Relaxed point defects in CdHgP4 (Pc)

Each is one defect in a periodic cell, named by the atoms that it adds and removes. Nearby atoms may have rearranged, and its site needn't be the most stable one. Unless it was free, the lattice is the bulk crystal's, which may come from another functional.

One interstitial Hg atom (Cd8Hg9P32, charge -4), relaxed in r2SCAN+rVV10:
49
Lattice="0 -10.8247 0 0.0147 -5.4124 -9.8712 10.2879 -5.4124 -0.0155" pbc="T T T"
P 7.171 -19.298 -9.826
P 2.189 -13.684 -9.814
P 3.148 -9.886 -8.797
P 3.202 -15.268 -8.744
P 8.182 -15.235 -8.731
P 8.249 -9.964 -8.67
Cd 6.372 -17.123 -8.405
Cd 6.468 -11.771 -8.354
Cd 1.469 -6.521 -8.437
Cd 1.414 -11.662 -8.326
Hg 8.763 -18.274 -7.332
Hg 3.63 -7.837 -7.196
Hg 0.693 -14.905 -7.071
Hg 8.96 -14.388 -6.478
Hg 3.875 -14.333 -6.425
P 5.646 -12.506 -6.086
P 0.432 -7.201 -6.054
P 5.731 -7.026 -6.01
P 0.704 -12.232 -5.934
P 4.596 -10.849 -5.176
P 9.589 -11.024 -5.118
P 2.083 -8.052 -4.88
P 7.365 -7.969 -4.917
P 4.618 -5.533 -4.938
P 9.885 -16.201 -4.81
P 7.152 -13.465 -4.817
P 2.158 -13.269 -4.707
P 2.983 -6.454 -3.761
P 8.166 -11.921 -3.686
P 3.281 -11.739 -3.675
P 8.309 -6.446 -3.717
Cd 6.452 -9.983 -3.609
Cd 1.163 -4.64 -3.635
Cd 6.49 -15.54 -3.456
Cd 1.477 -9.951 -3.279
Hg 4.053 -13.009 -1.695
Hg 3.938 -7.477 -1.709
Hg 9.168 -7.47 -1.644
Hg 8.977 -12.931 -1.529
P 5.71 -9.238 -1.295
P 0.454 -4.012 -1.294
P 5.68 -4.029 -1.219
P 0.522 -9.261 -1.081
P 4.68 -10.767 -0.206
P 2.079 -3.074 -0.212
P 4.633 -5.534 -0.094
P 9.802 -5.449 -0.069
P 9.766 -10.857 -0.018
P 7.275 -8.262 -0.042

One interstitial Hg atom (Cd8Hg9P32, charge +3, atomic moments summing to 0.5 μB), loosely relaxed in r2SCAN+rVV10:
49
Lattice="0 -10.8247 0 0.0147 -5.4124 -9.8712 10.2879 -5.4124 -0.0155" pbc="T T T"
P 7.281 -18.976 -9.861
P 2.064 -8.205 -9.853
P 9.847 -10.646 -9.698
P 8.325 -15.086 -8.825
P 3.33 -14.92 -8.756
P 3.05 -9.778 -8.703
P 8.177 -9.741 -8.695
Cd 10.215 -13.114 -8.504
Cd 6.524 -16.973 -8.382
Cd 1.297 -11.624 -8.413
Cd 6.425 -11.638 -8.442
Hg 1.865 -5.565 -7.533
Hg 3.884 -8.803 -6.574
Hg 8.952 -8.82 -6.452
Hg 3.982 -14.123 -6.414
Hg 8.658 -14.527 -6.293
P 0.514 -12.462 -6.179
P 5.667 -6.998 -6.177
P 5.702 -12.322 -6.143
P 0.545 -7.015 -6.016
P 4.662 -5.439 -5.078
P 9.839 -16.325 -5.037
P 9.751 -10.858 -5.022
P 4.644 -10.804 -5.042
P 2.091 -13.308 -4.913
P 2.13 -7.952 -4.859
P 7.181 -7.898 -4.884
P 7.129 -13.28 -4.812
P 8.224 -17.148 -3.802
P 3.116 -11.754 -3.79
P 3.134 -6.337 -3.804
P 8.256 -11.764 -3.737
Cd 1.38 -4.542 -3.566
Cd 6.459 -9.958 -3.464
Cd 6.393 -15.363 -3.393
Cd 1.355 -9.976 -3.439
Hg 9.147 -7.661 -1.971
Hg 9.07 -12.913 -1.696
Hg 3.924 -7.295 -1.654
Hg 3.952 -12.695 -1.633
P 0.612 -3.887 -1.288
P 0.532 -9.262 -1.16
P 5.68 -9.099 -1.245
P 5.639 -3.689 -1.155
P 9.783 -10.765 -0.184
P 4.721 -10.653 -0.098
P 7.3 -8.132 -0.109
P 4.609 -5.251 -0.077
P 2.088 -8.17 -0.042

One interstitial Hg atom (Cd8Hg9P32, charge -1, atomic moments summing to 0.5 μB), relaxed in r2SCAN+rVV10:
49
Lattice="0 -10.8247 0 0.0147 -5.4124 -9.8712 10.2879 -5.4124 -0.0155" pbc="T T T"
P 7.328 -13.664 -9.774
P 2.22 -13.759 -9.728
P 3.258 -15.388 -8.695
P 8.27 -15.258 -8.67
P 3.141 -9.865 -8.669
P 8.246 -9.846 -8.69
Cd 6.539 -17.15 -8.352
Cd 1.361 -11.678 -8.359
Cd 1.344 -6.499 -8.405
Cd 6.518 -11.684 -8.301
Hg 8.725 -18.769 -6.965
Hg 0.905 -14.921 -7.002
Hg 8.957 -14.372 -6.431
Hg 3.911 -14.263 -6.449
Hg 3.829 -8.894 -6.438
P 5.662 -12.458 -6.062
P 0.47 -7.191 -6.06
P 5.584 -7.044 -6.071
P 0.566 -12.182 -5.978
P 9.652 -10.978 -5.123
P 4.677 -10.892 -4.951
P 4.544 -5.518 -4.969
P 7.193 -7.954 -4.859
P 9.775 -16.198 -4.784
P 7.163 -13.436 -4.82
P 2.09 -13.259 -4.775
P 2.045 -8.013 -4.791
P 8.247 -11.906 -3.719
P 3.004 -6.412 -3.688
P 8.181 -6.428 -3.682
P 3.157 -11.761 -3.64
Cd 1.174 -4.583 -3.543
Cd 6.39 -15.474 -3.448
Cd 6.565 -10.014 -3.428
Cd 1.389 -9.976 -3.268
Hg 4.011 -12.874 -1.603
Hg 9.07 -12.898 -1.586
Hg 3.899 -7.453 -1.592
Hg 9.09 -7.439 -1.596
P 5.762 -9.17 -1.194
P 0.528 -3.863 -1.192
P 5.656 -3.911 -1.187
P 0.569 -9.225 -1.051
P 4.792 -10.774 -0.139
P 9.807 -10.794 -0.062
P 9.798 -5.386 -0.052
P 7.211 -13.772 -0.011
P 4.673 -5.421 -0.014
P 2.162 -2.945 -0.017

One interstitial Cd atom (Cd9Hg8P32, charge +2), loosely relaxed in r2SCAN+rVV10:
49
Lattice="0 -10.8247 0 0.0147 -5.4124 -9.8712 10.2879 -5.4124 -0.0155" pbc="T T T"
P 7.24 -19.054 -9.821
P 7.237 -13.681 -9.796
P 2.045 -13.64 -9.841
P 2.123 -8.287 -9.815
P 3.095 -15.205 -8.793
P 8.211 -15.244 -8.662
P 3.074 -9.849 -8.653
P 8.261 -9.769 -8.695
Cd 1.17 -6.381 -8.475
Cd 6.544 -11.594 -8.443
Cd 6.441 -17.083 -8.328
Cd 1.271 -11.65 -8.318
Hg 4.356 -13.786 -7.19
Hg 8.932 -14.337 -6.459
Hg 3.77 -8.884 -6.463
Hg 8.923 -8.877 -6.466
Cd 2.379 -4.914 -6.234
P 0.431 -12.496 -6.099
P 5.821 -12.236 -6.085
P 5.583 -7.108 -6.109
P 0.53 -7.019 -6.025
P 9.751 -16.332 -4.998
P 4.575 -10.891 -4.97
P 9.744 -10.885 -4.951
P 4.557 -5.554 -4.996
P 1.944 -13.457 -4.87
P 7.154 -7.967 -4.859
P 7.218 -13.354 -4.838
P 2.034 -8.009 -4.764
P 3.085 -11.951 -3.78
P 8.166 -6.383 -3.761
P 8.207 -11.796 -3.698
P 3.07 -6.462 -3.633
Cd 6.396 -15.381 -3.434
Cd 1.317 -10.125 -3.4
Cd 6.422 -9.978 -3.411
Cd 1.256 -4.639 -3.267
Hg 3.886 -12.866 -1.616
Hg 9.016 -12.799 -1.575
Hg 8.965 -7.393 -1.624
Hg 3.911 -7.402 -1.511
P 0.497 -9.185 -1.208
P 5.65 -9.198 -1.156
P 5.651 -3.789 -1.152
P 0.453 -3.751 -1.106
P 4.646 -10.782 -0.1
P 9.741 -5.296 -0.109
P 9.755 -10.741 -0.039
P 4.634 -5.328 -0.032

One interstitial Cd atom (Cd9Hg8P32, charge +4), relaxed in r2SCAN+rVV10:
49
Lattice="0 -10.8247 0 0.0147 -5.4124 -9.8712 10.2879 -5.4124 -0.0155" pbc="T T T"
P 7.191 -13.636 -9.86
P 2.152 -8.221 -9.86
P 4.801 -10.624 -9.557
P 3.145 -15.159 -8.818
P 8.476 -9.6 -8.791
P 8.167 -15.231 -8.72
P 3.023 -9.807 -8.676
Cd 6.437 -17.11 -8.438
Cd 5.069 -13.36 -8.409
Cd 1.238 -11.685 -8.408
Cd 1.377 -6.238 -8.38
Cd 6.797 -11.035 -7.745
Hg 8.953 -14.276 -6.573
Hg 3.804 -8.899 -6.418
Hg 9.027 -8.81 -6.449
Hg 3.49 -14.569 -6.256
P 0.463 -7.053 -6.199
P 5.627 -7.108 -6.204
P 0.497 -12.402 -6.132
P 5.665 -12.483 -6.02
P 9.726 -16.286 -5.06
P 9.781 -10.901 -5.087
P 4.569 -10.931 -5.011
P 4.65 -5.575 -5.038
P 7.237 -13.423 -4.859
P 1.976 -7.95 -4.912
P 7.182 -7.971 -4.922
P 1.935 -13.342 -4.798
P 8.263 -11.809 -3.819
P 3.038 -6.402 -3.806
P 8.206 -6.414 -3.801
P 3.057 -11.819 -3.731
Cd 6.489 -10.037 -3.567
Cd 1.272 -10.008 -3.488
Cd 6.444 -15.457 -3.434
Cd 1.224 -4.606 -3.384
Hg 3.996 -7.71 -1.979
Hg 3.914 -12.928 -1.694
Hg 9.043 -12.731 -1.671
Hg 9.119 -7.329 -1.679
P 5.743 -9.332 -1.296
P 0.541 -9.125 -1.258
P 5.671 -3.851 -1.16
P 0.492 -3.744 -1.136
P 4.63 -10.811 -0.181
P 7.266 -13.62 -0.078
P 9.73 -10.704 -0.093
P 2.148 -8.172 -0.102
P 9.886 -5.281 -0.13

One interstitial Cd atom (Cd9Hg8P32, charge -2), relaxed in r2SCAN+rVV10:
49
Lattice="0 -10.8247 0 0.0147 -5.4124 -9.8712 10.2879 -5.4124 -0.0155" pbc="T T T"
P 7.314 -13.582 -9.874
P 7.191 -19.215 -9.849
P 2.135 -13.723 -9.744
P 3.175 -15.329 -8.694
P 8.2 -15.163 -8.724
P 8.286 -9.864 -8.678
P 3.126 -9.836 -8.68
Cd 6.367 -17.059 -8.437
Cd 1.351 -11.636 -8.361
Cd 1.32 -6.363 -8.411
Cd 6.522 -11.67 -8.303
Hg 8.723 -18.133 -7.329
Cd 0.547 -14.768 -7.077
Hg 9.004 -14.354 -6.473
Hg 3.72 -14.309 -6.393
Hg 3.823 -8.919 -6.436
P 5.631 -12.527 -6.093
P 0.518 -7.174 -6.089
P 5.575 -7.067 -6.109
P 0.733 -12.269 -5.937
P 9.723 -10.954 -5.155
P 4.714 -10.918 -4.982
P 7.254 -8 -5.023
P 4.567 -5.536 -4.984
P 9.836 -16.246 -4.854
P 7.185 -13.432 -4.846
P 2.047 -8.028 -4.791
P 2.147 -13.26 -4.629
P 8.257 -11.87 -3.765
P 8.201 -6.474 -3.812
P 3.03 -6.434 -3.705
P 3.234 -11.729 -3.592
Cd 6.439 -15.499 -3.477
Cd 6.584 -9.945 -3.496
Cd 1.212 -4.625 -3.506
Cd 1.39 -10 -3.275
Hg 9.103 -7.424 -1.71
Hg 4.045 -12.921 -1.588
Hg 8.98 -12.843 -1.564
Hg 3.855 -7.464 -1.59
P 5.74 -9.133 -1.257
P 5.667 -3.968 -1.199
P 0.516 -3.832 -1.202
P 0.509 -9.195 -1.101
P 4.701 -10.698 -0.207
P 9.782 -10.74 -0.055
P 9.758 -5.392 -0.137
P 4.646 -5.439 -0.011
P 2.134 -2.899 -0.002

One interstitial Cd atom (Cd9Hg8P32, charge -4), relaxed in r2SCAN+rVV10:
49
Lattice="0 -10.8247 0 0.0147 -5.4124 -9.8712 10.2879 -5.4124 -0.0155" pbc="T T T"
P 7.292 -13.659 -9.875
P 9.794 -16.256 -9.838
P 2.16 -13.667 -9.761
P 7.176 -19.276 -9.745
P 3.147 -15.251 -8.671
P 8.187 -15.216 -8.689
P 3.145 -9.865 -8.734
P 8.272 -9.96 -8.609
Cd 6.34 -17.067 -8.365
Cd 1.452 -6.477 -8.389
Cd 6.473 -11.765 -8.294
Cd 1.423 -11.651 -8.27
Hg 8.76 -18.214 -7.32
Hg 3.634 -7.8 -7.165
Cd 0.59 -14.871 -7.016
Hg 8.971 -14.385 -6.424
Hg 3.8 -14.334 -6.345
P 5.629 -12.531 -6.041
P 0.451 -7.19 -6.02
P 5.739 -7.002 -5.973
P 0.729 -12.296 -5.88
P 9.634 -10.999 -5.087
P 4.598 -10.864 -5.125
P 7.364 -7.968 -4.892
P 4.635 -5.52 -4.878
P 9.897 -16.232 -4.782
P 7.16 -13.455 -4.769
P 2.097 -8.057 -4.848
P 2.163 -13.277 -4.594
P 8.175 -11.894 -3.658
P 3.007 -6.473 -3.718
P 8.314 -6.452 -3.686
P 3.287 -11.723 -3.602
Cd 6.452 -9.964 -3.57
Cd 1.199 -4.672 -3.558
Cd 6.506 -15.533 -3.386
Cd 1.471 -9.946 -3.235
Hg 4.076 -12.977 -1.611
Hg 3.925 -7.47 -1.64
Hg 9.17 -7.486 -1.619
Hg 8.956 -12.903 -1.483
P 5.709 -9.22 -1.251
P 0.468 -4.003 -1.243
P 5.69 -4.013 -1.146
P 0.501 -9.24 -1.045
P 4.658 -10.735 -0.159
P 2.078 -3.051 -0.151
P 4.634 -5.519 -0.03
P 9.798 -5.442 -0.044

One interstitial Cd atom (Cd9Hg8P32, charge +1, atomic moments summing to 0.5 μB), loosely relaxed in r2SCAN+rVV10:
49
Lattice="0 -10.8247 0 0.0147 -5.4124 -9.8712 10.2879 -5.4124 -0.0155" pbc="T T T"
P 2.085 -13.629 -9.862
P 7.235 -19.071 -9.813
P 7.256 -13.665 -9.771
P 2.125 -8.274 -9.805
P 3.136 -15.226 -8.848
P 8.271 -9.777 -8.69
P 8.201 -15.248 -8.648
P 3.075 -9.845 -8.648
Cd 6.424 -17.081 -8.353
Cd 6.535 -11.589 -8.397
Cd 1.185 -6.354 -8.415
Cd 1.288 -11.668 -8.31
Hg 4.324 -13.814 -7.177
Hg 3.769 -8.865 -6.461
Hg 8.979 -8.879 -6.473
Hg 8.908 -14.369 -6.419
Cd 2.289 -4.87 -6.254
P 0.471 -12.498 -6.07
P 5.773 -12.251 -6.05
P 5.582 -7.081 -6.116
P 0.431 -7.14 -6.037
P 9.748 -16.354 -4.976
P 9.723 -10.942 -4.979
P 4.553 -5.526 -5.01
P 2.026 -13.419 -4.852
P 4.563 -10.861 -4.94
P 7.166 -7.972 -4.896
P 7.151 -13.386 -4.809
P 2.013 -8.007 -4.789
P 3.062 -11.872 -3.724
P 8.189 -11.829 -3.707
P 3.04 -6.435 -3.679
P 8.167 -6.418 -3.748
Cd 6.377 -15.439 -3.416
Cd 1.288 -10.067 -3.392
Cd 6.462 -9.97 -3.443
Cd 1.228 -4.602 -3.324
Hg 3.907 -12.869 -1.62
Hg 9.006 -12.784 -1.565
Hg 3.938 -7.397 -1.582
Hg 8.991 -7.403 -1.607
P 0.497 -9.162 -1.189
P 5.709 -9.163 -1.196
P 0.473 -3.767 -1.104
P 5.649 -3.811 -1.145
P 4.702 -10.759 -0.176
P 9.767 -5.296 -0.101
P 9.764 -10.741 -0.02
P 4.633 -5.342 -0.02

One interstitial P atom (Cd8Hg8P33, charge +1), loosely relaxed in r2SCAN+rVV10:
49
Lattice="0 -10.8247 0 0.0147 -5.4124 -9.8712 10.2879 -5.4124 -0.0155" pbc="T T T"
P 4.703 -10.772 -9.863
P 7.189 -19.046 -9.756
P 9.846 -16.201 -9.821
P 2.144 -8.315 -9.819
P 7.369 -13.616 -9.746
P 2.855 -15.736 -9.527
P 3.146 -9.834 -8.65
P 8.232 -9.778 -8.673
P 8.288 -15.205 -8.609
Cd 0.96 -6.459 -8.435
Cd 6.526 -17.017 -8.271
Cd 6.518 -11.642 -8.279
Cd 1.383 -11.58 -8.157
P 2.022 -14.408 -7.965
Hg 3.859 -8.852 -6.459
Hg 8.995 -8.814 -6.499
Hg 8.942 -14.274 -6.383
Hg 3.87 -14.118 -6.295
P 0.472 -7.057 -6.067
P 5.625 -7.024 -6.11
P 0.491 -12.456 -5.96
P 5.658 -12.395 -6.027
P 9.763 -10.878 -5.022
P 4.639 -5.436 -5.032
P 9.762 -16.282 -4.937
P 4.614 -10.845 -4.929
P 2.077 -7.92 -4.868
P 7.201 -7.917 -4.887
P 7.192 -13.326 -4.777
P 2.011 -13.285 -4.631
P 3.09 -6.339 -3.775
P 8.222 -11.739 -3.726
P 8.213 -6.391 -3.715
P 3.07 -11.695 -3.612
Cd 6.453 -15.397 -3.396
Cd 1.284 -9.886 -3.409
Cd 6.483 -9.91 -3.448
Cd 1.269 -4.606 -3.406
Hg 9.092 -7.539 -1.686
Hg 4.14 -7.256 -1.713
Hg 3.977 -12.858 -1.614
Hg 8.873 -12.657 -1.519
P 0.28 -9.101 -1.258
P 5.805 -9.083 -1.177
P 0.546 -3.886 -1.123
P 5.671 -3.814 -1.128
P 2.11 -8.409 -0.261
P 4.886 -10.736 -0.156
P 9.642 -5.288 -0.177

One interstitial P atom (Cd8Hg8P33, charge +3), loosely relaxed in r2SCAN+rVV10:
49
Lattice="0 -10.8247 0 0.0147 -5.4124 -9.8712 10.2879 -5.4124 -0.0155" pbc="T T T"
P 2.051 -13.627 -9.868
P 4.668 -10.711 -9.858
P 2.149 -8.231 -9.851
P 7.263 -19.048 -9.755
P 7.266 -13.632 -9.748
P 2.904 -15.431 -9.104
P 8.267 -15.229 -8.673
P 3.079 -9.778 -8.669
P 8.25 -9.785 -8.628
Cd 1.168 -6.397 -8.366
Cd 6.544 -17.078 -8.255
Cd 1.322 -11.61 -8.311
Cd 6.478 -11.625 -8.294
Hg 3.749 -15.451 -6.813
P 3.638 -12.933 -6.619
Hg 8.963 -14.248 -6.495
Hg 3.83 -8.783 -6.533
Hg 9.016 -8.883 -6.418
P 0.508 -12.433 -6.051
P 0.488 -7.068 -6.053
P 5.737 -7.163 -6.03
P 5.59 -12.247 -5.934
P 9.763 -16.286 -5.005
P 9.788 -10.897 -4.981
P 2.269 -13.184 -4.857
P 2.065 -7.978 -4.852
P 4.719 -5.637 -4.875
P 7.154 -13.382 -4.847
P 4.619 -10.665 -4.834
P 7.3 -7.982 -4.765
P 8.211 -11.823 -3.755
P 8.259 -17.182 -3.699
P 3.064 -6.432 -3.706
P 3.132 -11.626 -3.573
Cd 6.508 -15.369 -3.352
Cd 1.223 -9.921 -3.396
Cd 1.362 -4.543 -3.445
Cd 6.584 -9.934 -3.294
Hg 4.009 -12.86 -1.607
Hg 8.982 -12.738 -1.556
Hg 9.039 -7.373 -1.56
Hg 3.877 -7.276 -1.516
P 0.434 -9.127 -1.174
P 0.531 -3.737 -1.188
P 5.659 -9.064 -1.149
P 5.704 -3.785 -1.104
P 4.735 -10.699 -0.078
P 9.811 -10.706 -0.083
P 9.745 -5.28 -0.034

One interstitial P atom (Cd8Hg8P33, charge -1), relaxed in r2SCAN+rVV10:
49
Lattice="0 -10.8247 0 0.0147 -5.4124 -9.8712 10.2879 -5.4124 -0.0155" pbc="T T T"
P 7.29 -13.664 -9.845
P 2.131 -8.207 -9.822
P 7.169 -19.052 -9.742
P 9.92 -16.18 -9.723
P 2.934 -15.185 -9.119
P 8.235 -15.218 -8.667
P 8.17 -9.853 -8.71
P 3.148 -9.749 -8.713
Cd 1.245 -6.181 -8.42
Cd 6.375 -16.962 -8.342
P 3.976 -13.523 -8.303
Cd 1.792 -11.919 -8.305
Cd 6.38 -11.728 -8.321
Hg 9.036 -8.875 -6.58
Hg 8.927 -14.172 -6.495
Hg 3.892 -8.873 -6.496
P 0.597 -12.562 -6.148
P 0.507 -6.982 -6.14
P 5.671 -7.049 -6.104
Hg 3.923 -14.394 -6.04
P 5.749 -12.384 -5.916
P 9.799 -16.374 -5.222
P 9.844 -10.833 -5.014
P 4.658 -10.829 -4.905
P 7.262 -7.961 -4.92
P 2.075 -7.915 -4.929
P 4.742 -5.543 -4.876
P 2.033 -13.347 -4.684
P 7.311 -13.261 -4.714
P 8.343 -17.246 -3.836
P 3.097 -6.408 -3.75
P 3.055 -11.715 -3.69
P 8.349 -11.693 -3.665
Cd 1.226 -9.968 -3.611
Cd 6.635 -15.398 -3.378
Cd 6.531 -9.911 -3.415
Cd 1.333 -4.605 -3.339
Hg 9.041 -7.505 -1.679
Hg 3.929 -12.795 -1.641
Hg 3.846 -7.413 -1.61
P 0.141 -9.277 -1.479
Hg 8.931 -12.599 -1.402
P 5.68 -9.144 -1.201
P 5.673 -3.743 -1.203
P 0.52 -3.849 -1.086
P 1.765 -8.346 -0.393
P 4.645 -10.753 -0.206
P 9.653 -5.374 -0.166
P 4.651 -5.288 -0.113

One interstitial P atom (Cd8Hg8P33, charge -3), loosely relaxed in r2SCAN+rVV10:
49
Lattice="0 -10.8247 0 0.0147 -5.4124 -9.8712 10.2879 -5.4124 -0.0155" pbc="T T T"
P 9.844 -16.193 -9.879
P 7.29 -13.748 -9.879
P 7.258 -19.124 -9.769
P 2.123 -13.735 -9.83
P 2.021 -8.296 -9.713
P 8.278 -15.271 -8.683
P 3.073 -9.858 -8.728
P 8.251 -9.902 -8.721
P 3.119 -15.219 -8.647
Cd 6.417 -11.776 -8.48
Cd 1.316 -6.181 -8.365
Cd 6.423 -17.049 -8.334
Cd 1.384 -11.761 -8.28
Hg 5.283 -14.357 -7.053
Hg 4.04 -8.885 -6.554
Hg 8.958 -14.197 -6.477
Hg 8.886 -8.974 -6.455
P 0.501 -12.663 -6.076
P 5.643 -7.058 -6.069
P 0.44 -6.964 -6.126
P 6.258 -11.472 -5.983
P 4.107 -11.4 -5.926
P 9.733 -16.418 -5.166
P 4.459 -5.521 -5.092
P 1.998 -8.018 -5.019
P 2.176 -13.57 -4.901
P 7.161 -13.22 -4.924
P 9.752 -10.906 -4.897
P 7.156 -7.98 -4.794
P 3.797 -10.657 -3.923
P 8.198 -17.177 -3.788
P 3.027 -6.547 -3.778
Cd 6.316 -15.342 -3.607
P 8.262 -11.84 -3.614
Cd 6.358 -10.117 -3.474
Cd 1.135 -9.951 -3.511
Cd 1.36 -4.643 -3.402
P 2.361 -12.273 -3.209
Hg 3.884 -7.576 -1.685
Hg 9.047 -7.467 -1.709
Hg 3.944 -13.028 -1.505
Hg 9.052 -12.808 -1.51
P 5.676 -9.297 -1.158
P 0.498 -9.196 -1.195
P 5.729 -3.86 -1.188
P 0.513 -3.817 -1.148
P 4.6 -5.392 -0.157
P 4.579 -10.816 -0.088
P 9.788 -5.355 -0.139

One interstitial P atom (Cd8Hg8P33, charge +2, atomic moments summing to 0.5 μB), relaxed in r2SCAN+rVV10:
49
Lattice="0 -10.8247 0 0.0147 -5.4124 -9.8712 10.2879 -5.4124 -0.0155" pbc="T T T"
P 4.663 -10.734 -9.86
P 2.148 -8.243 -9.866
P 7.239 -19.05 -9.756
P 2.074 -13.682 -9.84
P 7.276 -13.615 -9.71
P 2.922 -15.504 -9.098
P 8.28 -15.222 -8.658
P 3.078 -9.786 -8.676
P 8.238 -9.773 -8.623
Cd 1.126 -6.422 -8.404
Cd 6.521 -17.058 -8.276
Cd 1.327 -11.633 -8.336
Cd 6.475 -11.609 -8.275
Hg 3.759 -15.454 -6.823
P 3.653 -12.927 -6.618
Hg 8.947 -14.236 -6.464
Hg 3.826 -8.812 -6.519
Hg 9.036 -8.861 -6.439
P 0.502 -12.415 -6.064
P 0.487 -7.05 -6.069
P 5.734 -7.159 -6.041
P 5.566 -12.187 -5.923
P 9.765 -16.278 -4.995
P 9.786 -10.894 -4.99
P 2.272 -13.157 -4.887
P 2.058 -7.962 -4.856
P 4.724 -5.639 -4.875
P 7.133 -13.347 -4.835
P 4.637 -10.624 -4.763
P 7.301 -7.979 -4.782
P 8.22 -11.809 -3.74
P 3.07 -6.431 -3.699
P 8.261 -6.366 -3.701
P 3.123 -11.619 -3.567
Cd 1.374 -4.525 -3.473
Cd 6.516 -15.368 -3.357
Cd 1.224 -9.907 -3.389
Cd 6.607 -9.913 -3.273
Hg 4.013 -12.854 -1.609
Hg 8.973 -12.756 -1.551
Hg 9.028 -7.378 -1.552
Hg 3.879 -7.327 -1.516
P 0.435 -9.132 -1.16
P 0.529 -3.753 -1.201
P 5.695 -9.076 -1.124
P 5.692 -3.804 -1.108
P 4.762 -10.743 -0.13
P 9.804 -10.71 -0.085
P 9.716 -5.272 -0.053

One interstitial P atom (Cd8Hg8P33, charge -2, atomic moments summing to 0.5 μB), loosely relaxed in r2SCAN+rVV10:
49
Lattice="0 -10.8247 0 0.0147 -5.4124 -9.8712 10.2879 -5.4124 -0.0155" pbc="T T T"
P 9.841 -16.195 -9.874
P 7.242 -19.135 -9.793
P 2.119 -13.736 -9.826
P 2.038 -8.315 -9.707
P 8.262 -15.275 -8.694
P 3.081 -9.888 -8.718
P 8.247 -9.892 -8.723
P 3.114 -15.225 -8.647
Cd 6.46 -11.795 -8.483
Cd 6.432 -17.074 -8.345
Cd 1.37 -11.776 -8.281
Cd 1.324 -6.198 -8.348
Hg 5.281 -14.337 -7.089
Hg 4.003 -8.896 -6.557
Hg 8.91 -14.197 -6.492
Hg 8.908 -8.972 -6.46
P 0.5 -12.649 -6.06
P 5.644 -7.082 -6.082
P 0.454 -7.021 -6.116
P 4.089 -11.5 -5.955
P 6.242 -11.45 -5.977
P 9.713 -16.403 -5.169
P 4.462 -5.53 -5.128
P 2.021 -8.031 -4.983
P 7.141 -13.198 -4.911
P 9.769 -10.93 -4.922
P 2.133 -13.53 -4.843
P 7.18 -7.968 -4.808
P 3.863 -10.738 -3.973
P 8.193 -17.163 -3.784
P 3.049 -6.532 -3.776
Cd 6.297 -15.344 -3.62
P 8.286 -11.844 -3.617
Cd 6.449 -10.068 -3.479
Cd 1.063 -9.909 -3.507
Cd 1.342 -4.66 -3.405
P 2.358 -12.171 -3.201
Hg 3.877 -7.533 -1.654
Hg 9.071 -7.46 -1.714
Hg 9.049 -12.811 -1.504
Hg 3.933 -12.946 -1.42
P 5.665 -9.292 -1.188
P 0.488 -9.193 -1.174
P 5.692 -3.862 -1.205
P 0.524 -3.832 -1.147
P 4.592 -10.799 -0.079
P 4.615 -5.402 -0.135
P 9.79 -5.363 -0.12
P 7.283 -8.345 -0.044

Hg in place of one Cd atom (Cd7Hg9P32, charge -4), relaxed in r2SCAN+rVV10:
48
Lattice="0 -10.8247 0 0.0147 -5.4124 -9.8712 10.2879 -5.4124 -0.0155" pbc="T T T"
P 4.704 -16.226 -9.857
P 2.154 -8.137 -9.829
P 7.225 -13.687 -9.696
P 9.781 -10.889 -9.741
P 3.127 -15.28 -8.678
P 3.093 -9.716 -8.72
P 8.17 -9.733 -8.732
P 8.266 -15.245 -8.59
Cd 6.59 -17.242 -8.409
Hg 1.474 -11.751 -8.358
Cd 6.416 -11.568 -8.374
Cd 1.401 -6.266 -8.207
Hg 3.523 -13.357 -7.046
Hg 3.825 -8.874 -6.459
Hg 8.865 -8.817 -6.474
Hg 8.875 -14.281 -6.381
P 5.656 -12.379 -6.099
P 5.67 -7.096 -6.114
P 0.383 -12.458 -6.034
P 0.465 -7.088 -6.022
P 4.503 -5.486 -5.242
P 4.629 -10.882 -4.952
P 9.685 -10.901 -5.036
P 9.63 -16.365 -4.927
P 1.974 -13.43 -4.84
P 7.156 -13.298 -4.793
P 2.048 -7.979 -4.789
P 7.116 -7.976 -4.711
P 3.042 -11.876 -3.776
P 3.156 -6.382 -3.781
Cd 6.219 -15.381 -3.558
P 8.278 -11.868 -3.642
P 8.062 -6.376 -3.611
Cd 1.27 -10.107 -3.495
Cd 6.475 -10.105 -3.327
Cd 1.24 -4.688 -3.32
Hg 0.047 -7.117 -2.043
Hg 3.972 -12.756 -1.632
Hg 3.91 -7.518 -1.648
Hg 9.005 -7.383 -1.514
P 0.534 -9.617 -1.178
P 5.655 -3.78 -1.216
P 5.699 -9.25 -1.081
P 0.505 -3.712 -1.078
P 7.373 -13.641 -0.214
P 2.048 -8.493 -0.119
P 4.6 -5.302 -0.107
P 9.813 -10.72 -0.014
